Relaxed structures: P4mm BaTiO3(110) on Fd-3m MgAl2O4(110)

2 cells of BaTiO3(110) on 1 of MgAl2O4(110), with [1-10] along [1-10]; the film is strained by +1.4% and −0.2% in the plane and +0.7% along its normal. The learned potential PET-MAD placed the film on the substrate, for up to three pairs of terminations. DFT then relaxed up to 6 Å on each side of the interface, with the rest of the substrate held and the rest of the film rigid, and the same atoms of each slab alone.

The strained slab of P4mm BaTiO3(110) alone (14 Ba, 42 O and 14 Ti atoms), relaxed in r2SCAN+rVV10:
70
Lattice="5.7005 0 0 0 8.0617 0 0 0 33.6" pbc="T T F"
O 0.557 0.945 7.172
O 0.557 4.976 7.173
Ba 4.859 2.943 8.21
Ba 4.858 6.973 8.21
O 2.137 2.976 8.342
O 2.136 7.007 8.342
Ti 1.775 0.917 8.406
Ti 1.775 4.948 8.406
O 3.596 0.956 9.647
O 3.596 4.987 9.647
O 0.665 0.952 9.831
O 0.665 4.983 9.831
Ti 4.745 0.847 11.116
O 4.889 3.009 11.115
Ti 4.745 4.878 11.116
O 4.889 7.04 11.115
Ba 1.998 2.928 11.168
Ba 1.998 6.959 11.168
O 3.476 0.958 12.496
O 3.476 4.989 12.496
O 0.632 0.956 12.598
O 0.632 4.987 12.598
Ti 1.889 0.85 13.967
Ba 4.822 2.92 13.966
O 2.059 3.015 13.969
Ti 1.889 4.881 13.967
O 2.059 7.046 13.969
Ba 4.822 6.951 13.966
O 0.646 0.959 15.359
O 3.496 0.959 15.413
O 0.646 4.99 15.359
O 3.496 4.99 15.413
Ti 4.739 0.85 16.799
Ba 1.972 2.92 16.798
O 4.909 3.015 16.801
Ti 4.739 4.881 16.799
Ba 1.972 6.951 16.798
O 4.909 7.046 16.801
O 0.646 0.959 18.244
O 3.496 0.959 18.191
O 0.646 4.99 18.244
O 3.496 4.99 18.191
Ti 1.889 0.85 19.63
Ba 4.822 2.92 19.63
O 2.059 3.015 19.633
Ti 1.889 4.881 19.63
O 2.059 7.046 19.633
Ba 4.822 6.951 19.63
O 0.646 0.959 21.022
O 0.646 4.99 21.022
O 3.496 0.959 21.076
O 3.496 4.99 21.076
Ba 1.994 2.924 22.421
Ba 1.994 6.955 22.421
Ti 4.744 0.845 22.488
O 4.886 3.013 22.48
Ti 4.744 4.876 22.488
O 4.886 7.044 22.48
O 0.656 0.953 23.773
O 0.656 4.983 23.773
O 3.59 0.966 23.949
O 3.59 4.996 23.949
Ti 1.777 0.888 25.188
Ti 1.777 4.919 25.188
O 2.143 2.995 25.264
O 2.143 7.026 25.264
Ba 4.854 2.935 25.415
Ba 4.854 6.966 25.415
O 0.576 0.953 26.44
O 0.576 4.984 26.44
